Relaxed structures: P-31m Ta2N(0001) on P63/mmc Dy(0001)

4 cells of Ta2N(0001) on 9 of Dy(0001), with [1-210] along [11-20]; the film is strained by +2.9% and +2.9% in the plane and −2.9% along its normal. The learned potential PET-MAD placed the film on the substrate, for up to three pairs of terminations. DFT then relaxed up to 6 Å on each side of the interface, with the rest of the substrate held and the rest of the film rigid, and the same atoms of each slab alone.

The interface (45 Dy, 36 N and 72 Ta atoms), relaxed in r2SCAN+rVV10:
153
Lattice="10.8597 0 0 -5.4298 9.4047 0 0 0 40.32" pbc="T T F"
Dy 1.81 1.032 7.136
Dy 5.43 1.032 7.136
Dy 9.05 1.032 7.136
Dy 0 4.167 7.136
Dy 3.62 4.167 7.136
Dy 7.24 4.167 7.136
Dy -1.81 7.302 7.136
Dy 1.81 7.302 7.136
Dy 5.43 7.302 7.136
Dy 0.001 2.087 9.879
Dy 3.621 2.087 9.879
Dy 7.24 2.087 9.879
Dy -1.809 5.222 9.879
Dy 1.81 5.222 9.879
Dy 5.43 5.222 9.879
Dy -3.619 8.357 9.879
Dy 0.001 8.357 9.879
Dy 3.621 8.357 9.879
Dy 1.81 1.045 12.738
Dy 5.43 1.045 12.738
Dy 9.05 1.045 12.738
Dy 0 4.18 12.738
Dy 3.62 4.18 12.738
Dy 7.24 4.18 12.738
Dy -1.81 7.315 12.738
Dy 1.81 7.315 12.738
Dy 5.43 7.315 12.738
Dy -3.568 8.367 15.411
Dy 3.823 8.488 15.429
Dy 7.238 2.002 15.543
Dy -0.011 2.266 15.526
Dy 5.272 5.17 15.479
Dy 1.762 5.326 15.542
Dy 0.07 8.294 15.507
Dy -2.061 5.245 15.61
Dy 3.655 2.021 15.696
Dy 1.312 0.644 18.43
Dy 5.939 6.724 18.413
Dy 2.859 7.694 18.431
Dy -0.287 4.715 18.479
Dy -1.898 7.637 18.519
Dy 3.329 4.5 18.619
Dy 5.839 0.349 18.727
Dy 9.02 1.618 18.677
Dy 6.454 3.57 18.668
N 4.196 6.441 19.97
N -3.769 8.085 19.951
N 7.094 1.8 20.09
N -1.058 6.307 20.15
N -1.04 3.317 20.189
N 4.436 3.301 20.171
N 1.518 8.036 20.153
N 1.727 1.773 20.277
Ta 5.224 8.068 21.118
Ta 5.195 4.985 21.234
Ta -2.929 6.453 21.196
Ta 2.561 0.117 21.252
Ta 7.911 0.183 21.253
Ta -0.101 1.786 21.293
Ta 5.306 1.844 21.324
Ta 2.601 3.246 21.339
Ta 8.034 3.275 21.312
Ta 2.506 6.46 21.259
Ta -0.178 7.944 21.293
Ta -0.236 4.864 21.405
N 9.777 0.191 22.437
N 4.376 0.167 22.48
N 1.649 4.871 22.518
N 7.052 4.895 22.461
Ta 0.741 0.162 23.61
Ta 6.182 0.17 23.638
Ta 8.877 1.754 23.625
Ta 6.156 3.333 23.633
Ta 3.461 4.881 23.649
Ta 6.16 6.475 23.613
Ta -1.981 7.996 23.636
Ta 3.464 8.008 23.605
Ta 3.457 1.724 23.653
Ta 0.736 3.295 23.667
Ta -1.998 4.906 23.655
Ta 0.747 6.457 23.669
N 1.638 1.726 24.864
N 7.07 1.749 24.856
N -1.083 3.312 24.867
N 4.356 3.307 24.866
N -1.073 6.449 24.873
N 4.358 6.454 24.859
N -3.792 8.013 24.862
N 1.656 8.019 24.864
Ta 2.543 0.175 26.091
Ta 7.972 0.175 26.091
Ta -0.163 1.749 26.091
Ta 5.267 1.749 26.091
Ta 2.548 3.304 26.091
Ta 7.978 3.304 26.091
Ta -0.172 4.877 26.091
Ta 5.258 4.877 26.091
Ta -2.878 6.451 26.091
Ta 2.552 6.451 26.091
Ta -0.167 8.007 26.091
Ta 5.263 8.007 26.091
N 4.357 0.174 27.273
N 9.787 0.174 27.273
N 1.642 4.877 27.273
N 7.072 4.877 27.273
Ta 0.744 0.175 28.453
Ta 6.173 0.175 28.453
Ta 3.451 1.752 28.45
Ta 8.88 1.752 28.45
Ta 0.732 3.303 28.452
Ta 6.161 3.303 28.452
Ta -1.971 4.877 28.453
Ta 3.458 4.877 28.453
Ta 0.736 6.455 28.45
Ta 6.165 6.455 28.45
Ta -1.983 8.005 28.452
Ta 3.446 8.005 28.452
N 1.644 1.742 29.658
N 7.074 1.742 29.658
N -1.073 3.312 29.658
N 4.357 3.312 29.658
N -1.071 6.444 29.658
N 4.359 6.444 29.658
N -3.788 8.014 29.658
N 1.642 8.014 29.658
Ta 2.537 0.174 30.88
Ta 7.967 0.174 30.88
Ta -0.162 1.75 30.875
Ta 5.268 1.75 30.875
Ta 2.552 3.302 30.873
Ta 7.982 3.302 30.873
Ta -0.178 4.877 30.88
Ta 5.252 4.877 30.88
Ta -2.877 6.453 30.875
Ta 2.553 6.453 30.875
Ta -0.163 8.004 30.873
Ta 5.267 8.004 30.873
N 4.356 0.175 32.052
N 9.786 0.175 32.052
N 1.642 4.878 32.052
N 7.071 4.878 32.052
Ta 0.811 0.166 33.146
Ta 6.24 0.166 33.146
Ta 3.423 1.815 33.143
Ta 8.852 1.815 33.143
Ta 0.693 3.246 33.144
Ta 6.123 3.246 33.144
Ta -1.904 4.868 33.146
Ta 3.526 4.868 33.146
Ta 0.708 6.518 33.143
Ta 6.138 6.518 33.143
Ta -2.022 7.948 33.144
Ta 3.408 7.948 33.144

The strained slab of P-31m Ta2N(0001) alone (36 N and 72 Ta atoms), relaxed in r2SCAN+rVV10:
108
Lattice="10.8597 0 0 -5.4298 9.4047 0 0 0 25.92" pbc="T T F"
N 1.62 1.776 6.527
N 7.05 1.776 6.527
N -1.092 3.341 6.528
N 4.338 3.341 6.528
N -1.095 6.478 6.527
N 4.335 6.478 6.527
N -3.806 8.044 6.528
N 1.623 8.044 6.528
Ta 2.461 0.208 7.403
Ta 7.89 0.208 7.403
Ta -0.156 1.83 7.403
Ta 5.274 1.83 7.403
Ta 2.56 3.285 7.402
Ta 7.99 3.285 7.402
Ta -0.254 4.911 7.403
Ta 5.175 4.911 7.403
Ta -2.871 6.532 7.403
Ta 2.559 6.532 7.403
Ta -0.155 7.988 7.402
Ta 5.275 7.988 7.402
N 4.336 0.206 8.631
N 9.766 0.206 8.631
N 1.621 4.908 8.631
N 7.051 4.908 8.631
Ta 0.72 0.205 9.788
Ta 6.15 0.205 9.788
Ta 3.428 1.777 9.788
Ta 8.858 1.777 9.788
Ta 0.715 3.34 9.789
Ta 6.145 3.34 9.789
Ta -1.995 4.908 9.788
Ta 3.435 4.908 9.788
Ta 0.714 6.479 9.788
Ta 6.143 6.479 9.788
Ta -2 8.043 9.789
Ta 3.43 8.043 9.789
N 1.62 1.77 11.018
N 7.05 1.77 11.018
N -1.096 3.339 11.019
N 4.333 3.339 11.019
N -1.095 6.473 11.018
N 4.335 6.473 11.018
N -3.811 8.041 11.019
N 1.619 8.041 11.019
Ta 2.518 0.201 12.245
Ta 7.948 0.201 12.245
Ta -0.187 1.775 12.245
Ta 5.242 1.775 12.245
Ta 2.524 3.33 12.245
Ta 7.954 3.33 12.245
Ta -0.197 4.903 12.245
Ta 5.233 4.903 12.245
Ta -2.902 6.477 12.245
Ta 2.527 6.477 12.245
Ta -0.191 8.033 12.245
Ta 5.239 8.033 12.245
N 4.333 0.201 13.427
N 9.763 0.201 13.427
N 1.618 4.903 13.427
N 7.048 4.903 13.427
Ta 0.719 0.201 14.607
Ta 6.149 0.201 14.607
Ta 3.426 1.778 14.604
Ta 8.856 1.778 14.604
Ta 0.707 3.329 14.607
Ta 6.137 3.329 14.607
Ta -1.996 4.903 14.607
Ta 3.434 4.903 14.607
Ta 0.711 6.481 14.604
Ta 6.141 6.481 14.604
Ta -2.007 8.031 14.607
Ta 3.422 8.031 14.607
N 1.619 1.768 15.812
N 7.049 1.768 15.812
N -1.097 3.338 15.813
N 4.333 3.338 15.813
N -1.095 6.471 15.812
N 4.334 6.471 15.812
N -3.812 8.04 15.813
N 1.618 8.04 15.813
Ta 2.513 0.2 17.034
Ta 7.943 0.2 17.034
Ta -0.186 1.776 17.029
Ta 5.244 1.776 17.029
Ta 2.528 3.328 17.027
Ta 7.958 3.328 17.027
Ta -0.202 4.903 17.034
Ta 5.228 4.903 17.034
Ta -2.901 6.479 17.029
Ta 2.529 6.479 17.029
Ta -0.187 8.03 17.027
Ta 5.243 8.03 17.027
N 4.332 0.201 18.206
N 9.762 0.201 18.206
N 1.617 4.904 18.206
N 7.047 4.904 18.206
Ta 0.786 0.192 19.3
Ta 6.216 0.192 19.3
Ta 3.398 1.841 19.297
Ta 8.828 1.841 19.297
Ta 0.669 3.272 19.298
Ta 6.099 3.272 19.298
Ta -1.929 4.894 19.3
Ta 3.501 4.894 19.3
Ta 0.683 6.544 19.297
Ta 6.113 6.544 19.297
Ta -2.046 7.974 19.298
Ta 3.384 7.974 19.298

The interface (45 Dy, 36 N and 72 Ta atoms), relaxed in r2SCAN+rVV10:
153
Lattice="10.8597 0 0 -5.4298 9.4047 0 0 0 40.32" pbc="T T F"
Dy 1.81 1.032 6.758
Dy 5.43 1.032 6.758
Dy 9.05 1.032 6.758
Dy 0 4.167 6.758
Dy 3.62 4.167 6.758
Dy 7.24 4.167 6.758
Dy -1.81 7.302 6.758
Dy 1.81 7.302 6.758
Dy 5.43 7.302 6.758
Dy 0.001 2.087 9.501
Dy 3.621 2.087 9.501
Dy 7.24 2.087 9.501
Dy -1.809 5.222 9.501
Dy 1.81 5.222 9.501
Dy 5.43 5.222 9.501
Dy -3.619 8.357 9.501
Dy 0.001 8.357 9.501
Dy 3.621 8.357 9.501
Dy 1.81 1.045 12.36
Dy 5.43 1.045 12.36
Dy 9.05 1.045 12.36
Dy 0 4.18 12.36
Dy 3.62 4.18 12.36
Dy 7.24 4.18 12.36
Dy -1.81 7.315 12.36
Dy 1.81 7.315 12.36
Dy 5.43 7.315 12.36
Dy -0.007 2.119 15.141
Dy 3.596 2.104 15.134
Dy 7.233 2.111 15.13
Dy 1.798 5.244 15.128
Dy 5.42 5.249 15.144
Dy -0.001 8.389 15.137
Dy 3.599 8.375 15.127
Dy -1.827 5.24 15.159
Dy -3.627 8.379 15.162
Dy 9.066 1.054 18.008
Dy 5.398 1.254 18.014
Dy 7.087 4.147 18.037
Dy 3.583 4.235 18.025
Dy -1.804 7.392 18.005
Dy 5.408 7.474 18.038
Dy 1.644 1.013 18.101
Dy -0.059 4.358 18.074
Dy 1.66 7.258 18.065
Ta 10.577 0.094 20.589
Ta 7.713 1.754 20.624
Ta 5.103 3.355 20.576
Ta 2.159 4.982 20.608
Ta -0.388 6.406 20.61
Ta -3.167 8.038 20.638
Ta 5.112 0.179 20.717
Ta 2.622 1.814 20.741
Ta -0.459 3.103 20.706
Ta 7.85 4.976 20.722
Ta 4.979 6.298 20.702
Ta 2.276 8.239 20.742
N 1.423 3.313 21.819
N 4.155 8.006 21.835
N 6.857 3.324 21.873
N -1.3 7.999 21.857
Ta 3.232 0.165 23.023
Ta 8.671 0.161 23.016
Ta 5.939 1.732 22.997
Ta 0.524 1.753 23.009
Ta 3.207 3.306 23.023
Ta 8.66 3.296 23.019
Ta 0.523 4.874 23.009
Ta 5.935 4.867 23.018
Ta -2.196 6.44 23.008
Ta 3.238 6.448 23.01
Ta 0.508 8.006 23.023
Ta 5.949 8.014 23.008
N 1.419 0.171 24.231
N 6.851 0.174 24.224
N 4.132 1.737 24.23
N 9.577 1.755 24.232
N -1.295 4.872 24.229
N 4.142 4.891 24.233
N 1.43 6.437 24.231
N 6.849 6.44 24.226
Ta 5.037 0.168 25.448
Ta 2.321 1.744 25.45
Ta 7.75 1.75 25.443
Ta 5.047 3.306 25.444
Ta 7.755 4.873 25.45
Ta -0.389 6.446 25.447
Ta 5.039 6.452 25.448
Ta -3.099 8.009 25.447
Ta 2.335 8.009 25.446
Ta 10.472 0.177 25.45
Ta -0.384 3.312 25.452
Ta 2.33 4.874 25.45
N 1.422 3.31 26.639
N 6.852 3.31 26.639
N -1.293 8.012 26.639
N 4.137 8.012 26.639
Ta 3.231 0.185 27.817
Ta 8.661 0.185 27.817
Ta 0.512 1.736 27.819
Ta 5.942 1.736 27.819
Ta 3.239 3.31 27.819
Ta 8.668 3.31 27.819
Ta 0.516 4.887 27.817
Ta 5.946 4.887 27.817
Ta -2.203 6.438 27.819
Ta 3.227 6.438 27.819
Ta 0.524 8.012 27.819
Ta 5.954 8.012 27.819
N 1.424 0.175 29.026
N 6.854 0.175 29.026
N 4.137 1.744 29.028
N 9.567 1.744 29.028
N -1.291 4.877 29.026
N 4.139 4.877 29.026
N 1.422 6.447 29.028
N 6.852 6.447 29.028
Ta 5.046 0.177 30.228
Ta 10.476 0.177 30.228
Ta 2.329 1.739 30.229
Ta 7.759 1.739 30.229
Ta -0.386 3.307 30.23
Ta 5.043 3.307 30.23
Ta 2.331 4.879 30.228
Ta 7.761 4.879 30.228
Ta -0.386 6.441 30.229
Ta 5.044 6.441 30.229
Ta -3.101 8.01 30.23
Ta 2.329 8.01 30.23
N 1.425 3.312 31.409
N 6.855 3.312 31.409
N -1.289 8.014 31.409
N 4.14 8.014 31.409
Ta 3.202 0.229 32.577
Ta 8.632 0.229 32.577
Ta 0.492 1.692 32.577
Ta 5.922 1.692 32.577
Ta 3.29 3.308 32.577
Ta 8.72 3.308 32.577
Ta 0.487 4.931 32.577
Ta 5.917 4.931 32.577
Ta -2.223 6.395 32.577
Ta 3.207 6.395 32.577
Ta 0.575 8.01 32.577
Ta 6.005 8.01 32.577
N 1.423 0.172 33.443
N 6.853 0.172 33.443
N 4.143 1.739 33.446
N 9.573 1.739 33.446
N -1.292 4.874 33.443
N 4.138 4.874 33.443
N 1.428 6.442 33.446
N 6.858 6.442 33.446

The strained slab of P-31m Ta2N(0001) alone (36 N and 72 Ta atoms), relaxed in r2SCAN+rVV10:
108
Lattice="10.8597 0 0 -5.4298 9.4047 0 0 0 25.92" pbc="T T F"
Ta 5.021 0.259 6.553
Ta 10.451 0.258 6.553
Ta 2.33 1.696 6.571
Ta 7.76 1.696 6.571
Ta -0.532 3.347 6.572
Ta 4.899 3.346 6.572
Ta 2.306 4.962 6.553
Ta 7.736 4.961 6.553
Ta -0.385 6.398 6.571
Ta 5.045 6.398 6.57
Ta -3.246 8.05 6.572
Ta 2.184 8.049 6.572
N 1.374 3.345 7.661
N 6.804 3.345 7.661
N -1.341 8.047 7.661
N 4.089 8.047 7.661
Ta 3.188 0.207 8.869
Ta 8.618 0.207 8.869
Ta 0.474 1.785 8.861
Ta 5.904 1.785 8.861
Ta 3.18 3.346 8.868
Ta 8.61 3.346 8.868
Ta 0.474 4.909 8.869
Ta 5.903 4.909 8.869
Ta -2.241 6.487 8.861
Ta 3.189 6.487 8.861
Ta 0.465 8.049 8.868
Ta 5.895 8.049 8.868
N 1.371 0.214 10.08
N 6.801 0.213 10.08
N 4.094 1.777 10.08
N 9.524 1.777 10.081
N -1.343 4.916 10.08
N 4.086 4.916 10.08
N 1.379 6.48 10.08
N 6.809 6.48 10.08
Ta 4.995 0.212 11.309
Ta 10.424 0.211 11.309
Ta 2.276 1.784 11.302
Ta 7.705 1.784 11.302
Ta -0.429 3.345 11.302
Ta 5.001 3.345 11.302
Ta 2.28 4.914 11.309
Ta 7.709 4.914 11.309
Ta -0.439 6.486 11.302
Ta 4.99 6.486 11.302
Ta -3.144 8.048 11.302
Ta 2.286 8.048 11.302
N 1.375 3.347 12.495
N 6.805 3.347 12.495
N -1.34 8.05 12.495
N 4.09 8.05 12.495
Ta 3.184 0.223 13.672
Ta 8.614 0.223 13.672
Ta 0.465 1.773 13.674
Ta 5.895 1.773 13.674
Ta 3.192 3.347 13.675
Ta 8.621 3.347 13.675
Ta 0.469 4.925 13.672
Ta 5.899 4.925 13.672
Ta -2.25 6.475 13.674
Ta 3.18 6.475 13.674
Ta 0.477 8.05 13.675
Ta 5.907 8.05 13.675
N 1.377 0.212 14.881
N 6.807 0.212 14.881
N 4.09 1.782 14.883
N 9.52 1.782 14.883
N -1.338 4.915 14.881
N 4.092 4.915 14.881
N 1.375 6.484 14.883
N 6.805 6.484 14.883
Ta 4.999 0.214 16.084
Ta 10.429 0.214 16.084
Ta 2.282 1.776 16.084
Ta 7.712 1.776 16.084
Ta -0.434 3.345 16.086
Ta 4.996 3.345 16.086
Ta 2.284 4.917 16.084
Ta 7.714 4.917 16.084
Ta -0.433 6.479 16.084
Ta 4.997 6.479 16.084
Ta -3.149 8.047 16.086
Ta 2.281 8.047 16.086
N 1.378 3.35 17.264
N 6.808 3.35 17.264
N -1.337 8.052 17.264
N 4.093 8.052 17.264
Ta 3.155 0.266 18.433
Ta 8.585 0.266 18.433
Ta 0.445 1.73 18.432
Ta 5.874 1.73 18.432
Ta 3.243 3.345 18.432
Ta 8.672 3.345 18.432
Ta 0.44 4.969 18.433
Ta 5.87 4.969 18.433
Ta -2.27 6.432 18.432
Ta 3.159 6.432 18.432
Ta 0.528 8.048 18.432
Ta 5.958 8.048 18.432
N 1.376 0.209 19.299
N 6.806 0.209 19.299
N 4.096 1.777 19.301
N 9.526 1.777 19.301
N -1.339 4.912 19.299
N 4.091 4.912 19.299
N 1.381 6.479 19.301
N 6.811 6.479 19.301

The interface (45 Dy, 36 N and 72 Ta atoms), relaxed in r2SCAN+rVV10:
153
Lattice="10.8597 0 0 -5.4298 9.4047 0 0 0 40.32" pbc="T T F"
Dy 1.81 1.032 6.694
Dy 5.43 1.032 6.694
Dy 9.05 1.032 6.694
Dy 0 4.167 6.694
Dy 3.62 4.167 6.694
Dy 7.24 4.167 6.694
Dy -1.81 7.302 6.694
Dy 1.81 7.302 6.694
Dy 5.43 7.302 6.694
Dy 0.001 2.087 9.438
Dy 3.621 2.087 9.438
Dy 7.24 2.087 9.438
Dy -1.809 5.222 9.438
Dy 1.81 5.222 9.438
Dy 5.43 5.222 9.438
Dy -3.619 8.357 9.438
Dy 0.001 8.357 9.438
Dy 3.621 8.357 9.438
Dy 1.81 1.045 12.297
Dy 5.43 1.045 12.297
Dy 9.05 1.045 12.297
Dy 0 4.18 12.297
Dy 3.62 4.18 12.297
Dy 7.24 4.18 12.297
Dy -1.81 7.315 12.297
Dy 1.81 7.315 12.297
Dy 5.43 7.315 12.297
Dy 3.7 2.062 14.961
Dy -1.802 5.29 15.041
Dy 5.415 5.265 15.047
Dy -0.002 8.3 15.031
Dy 0.015 2.078 15.076
Dy 7.355 2.233 15.106
Dy 1.822 5.142 15.107
Dy -3.659 8.36 15.156
Dy 3.508 8.397 15.168
Dy 5.647 0.991 17.725
Dy 2.018 1.221 17.81
Dy 3.92 4.066 17.979
Dy 9.502 0.948 18.147
Dy -0.345 4.198 18.102
Dy 7.182 4.571 18.082
Dy 1.705 6.879 18.119
Dy 5.107 7.199 18.134
Dy -1.628 7.382 18.052
N 3.495 5.849 19.435
N -1.968 5.524 19.488
N 0.741 1.006 19.665
N 6.213 0.936 19.807
Ta 5.239 2.503 20.684
Ta 2.545 4.349 20.681
Ta 5.256 5.564 20.703
Ta -0.205 5.77 20.676
Ta -0.132 8.782 20.732
Ta 2.577 1.023 20.784
Ta 7.949 1.023 20.772
Ta -0.017 2.56 20.752
Ta 8.132 4.071 20.836
Ta -2.887 7.098 20.758
Ta 2.796 7.266 20.815
Ta 5.401 8.901 20.777
N 6.204 4.089 21.947
N 0.783 4.198 21.948
N -1.953 8.79 21.923
N 3.549 8.895 21.984
Ta 4.393 0.991 23.093
Ta 9.848 1.041 23.096
Ta 1.707 2.592 23.07
Ta 7.087 2.553 23.105
Ta 4.385 4.14 23.085
Ta -1.016 4.176 23.081
Ta 1.696 5.747 23.083
Ta 7.1 5.692 23.091
Ta -1.05 7.273 23.109
Ta 4.431 7.279 23.105
Ta -3.739 8.839 23.099
Ta 1.692 8.846 23.094
N 0.794 1.024 24.3
N 6.21 0.994 24.314
N 3.494 2.573 24.321
N 8.929 2.594 24.319
N -1.943 5.707 24.313
N 3.497 5.715 24.306
N 0.783 7.289 24.325
N 6.227 7.269 24.331
Ta 2.591 1.018 25.541
Ta 8.02 1.018 25.541
Ta -0.123 2.575 25.542
Ta 5.306 2.575 25.542
Ta 2.599 4.144 25.541
Ta 8.029 4.144 25.541
Ta -0.124 5.721 25.541
Ta 5.306 5.721 25.541
Ta -2.838 7.277 25.542
Ta 2.592 7.277 25.542
Ta -0.116 8.847 25.541
Ta 5.314 8.847 25.541
N 0.784 4.146 26.723
N 6.214 4.146 26.723
N -1.931 8.848 26.723
N 3.499 8.848 26.723
Ta 4.407 1.016 27.903
Ta 9.837 1.016 27.903
Ta 1.692 2.57 27.903
Ta 7.122 2.57 27.903
Ta -1.035 4.15 27.901
Ta 4.394 4.15 27.901
Ta 1.692 5.719 27.903
Ta 7.122 5.719 27.903
Ta -1.023 7.273 27.903
Ta 4.407 7.273 27.903
Ta -3.75 8.852 27.901
Ta 1.68 8.852 27.901
N 0.781 1.012 29.11
N 6.211 1.012 29.11
N 3.499 2.58 29.108
N 8.929 2.58 29.108
N -1.933 5.714 29.11
N 3.496 5.714 29.11
N 0.784 7.283 29.108
N 6.214 7.283 29.108
Ta 2.59 1.026 30.324
Ta 8.02 1.026 30.324
Ta -0.126 2.57 30.327
Ta 5.304 2.57 30.327
Ta 2.607 4.145 30.327
Ta 8.037 4.145 30.327
Ta -0.125 5.728 30.324
Ta 5.305 5.728 30.324
Ta -2.841 7.272 30.327
Ta 2.589 7.272 30.327
Ta -0.108 8.847 30.327
Ta 5.322 8.847 30.327
N 0.782 4.15 31.48
N 6.212 4.15 31.48
N -1.933 8.852 31.48
N 3.497 8.852 31.48
Ta 4.398 1.081 32.616
Ta 9.828 1.081 32.616
Ta 1.747 2.548 32.618
Ta 7.177 2.548 32.618
Ta -1.091 4.111 32.612
Ta 4.339 4.111 32.612
Ta 1.683 5.784 32.616
Ta 7.113 5.784 32.616
Ta -0.968 7.251 32.618
Ta 4.462 7.251 32.618
Ta -3.805 8.813 32.612
Ta 1.625 8.813 32.612
N 3.499 2.579 33.55
N 8.929 2.579 33.55
N 0.784 7.281 33.55
N 6.214 7.281 33.55

The strained slab of P-31m Ta2N(0001) alone (36 N and 72 Ta atoms), relaxed in r2SCAN+rVV10:
108
Lattice="10.8597 0 0 -5.4298 9.4047 0 0 0 26.88" pbc="T T F"
N 0.799 1 6.56
N 6.229 1 6.56
N -1.915 5.703 6.56
N 3.514 5.703 6.56
Ta 2.54 1.004 7.494
Ta 7.97 1.004 7.494
Ta -0.075 2.506 7.491
Ta 5.355 2.506 7.491
Ta 2.642 4.191 7.498
Ta 8.072 4.191 7.498
Ta -0.175 5.707 7.494
Ta 5.255 5.707 7.494
Ta -2.79 7.208 7.491
Ta 2.64 7.208 7.491
Ta -0.073 8.894 7.498
Ta 5.357 8.894 7.498
N 0.797 4.136 8.691
N 6.227 4.135 8.691
N -1.918 8.838 8.691
N 3.512 8.838 8.691
Ta 4.423 0.999 9.807
Ta 9.853 0.999 9.807
Ta 1.696 2.559 9.804
Ta 7.126 2.559 9.804
Ta -1.02 4.141 9.802
Ta 4.41 4.141 9.802
Ta 1.708 5.701 9.807
Ta 7.138 5.701 9.807
Ta -1.019 7.262 9.804
Ta 4.411 7.262 9.804
Ta -3.735 8.843 9.802
Ta 1.695 8.843 9.802
N 0.797 0.999 11.03
N 6.227 0.999 11.03
N 3.511 2.568 11.043
N 8.941 2.568 11.043
N -1.918 5.702 11.03
N 3.512 5.702 11.03
N 0.796 7.271 11.043
N 6.226 7.271 11.043
Ta 2.603 1.006 12.26
Ta 8.033 1.006 12.26
Ta -0.11 2.562 12.26
Ta 5.319 2.562 12.26
Ta 2.612 4.132 12.26
Ta 8.042 4.132 12.26
Ta -0.111 5.708 12.26
Ta 5.318 5.708 12.26
Ta -2.825 7.265 12.26
Ta 2.604 7.265 12.26
Ta -0.103 8.834 12.26
Ta 5.327 8.834 12.26
N 0.797 4.133 13.441
N 6.227 4.133 13.441
N -1.918 8.836 13.441
N 3.512 8.836 13.441
Ta 4.42 1.004 14.621
Ta 9.85 1.004 14.621
Ta 1.705 2.558 14.621
Ta 7.135 2.558 14.621
Ta -1.022 4.137 14.619
Ta 4.407 4.137 14.619
Ta 1.705 5.707 14.621
Ta 7.135 5.707 14.621
Ta -1.01 7.26 14.621
Ta 4.42 7.26 14.621
Ta -3.737 8.84 14.619
Ta 1.693 8.84 14.619
N 0.794 0.999 15.828
N 6.224 0.999 15.828
N 3.512 2.568 15.826
N 8.942 2.568 15.826
N -1.921 5.702 15.828
N 3.509 5.702 15.828
N 0.797 7.27 15.826
N 6.227 7.27 15.826
Ta 2.603 1.013 17.043
Ta 8.033 1.013 17.043
Ta -0.113 2.557 17.045
Ta 5.317 2.557 17.045
Ta 2.62 4.132 17.046
Ta 8.05 4.132 17.046
Ta -0.112 5.715 17.043
Ta 5.318 5.715 17.043
Ta -2.828 7.26 17.045
Ta 2.602 7.26 17.045
Ta -0.095 8.835 17.046
Ta 5.335 8.835 17.046
N 0.795 4.138 18.198
N 6.225 4.138 18.198
N -1.92 8.84 18.198
N 3.51 8.84 18.198
Ta 4.411 1.069 19.334
Ta 9.841 1.069 19.334
Ta 1.76 2.536 19.336
Ta 7.19 2.536 19.336
Ta -1.078 4.098 19.331
Ta 4.352 4.098 19.331
Ta 1.696 5.771 19.334
Ta 7.126 5.771 19.334
Ta -0.955 7.238 19.336
Ta 4.475 7.238 19.336
Ta -3.792 8.801 19.331
Ta 1.637 8.801 19.331
N 3.512 2.567 20.268
N 8.941 2.567 20.268
N 0.797 7.269 20.268
N 6.227 7.269 20.268
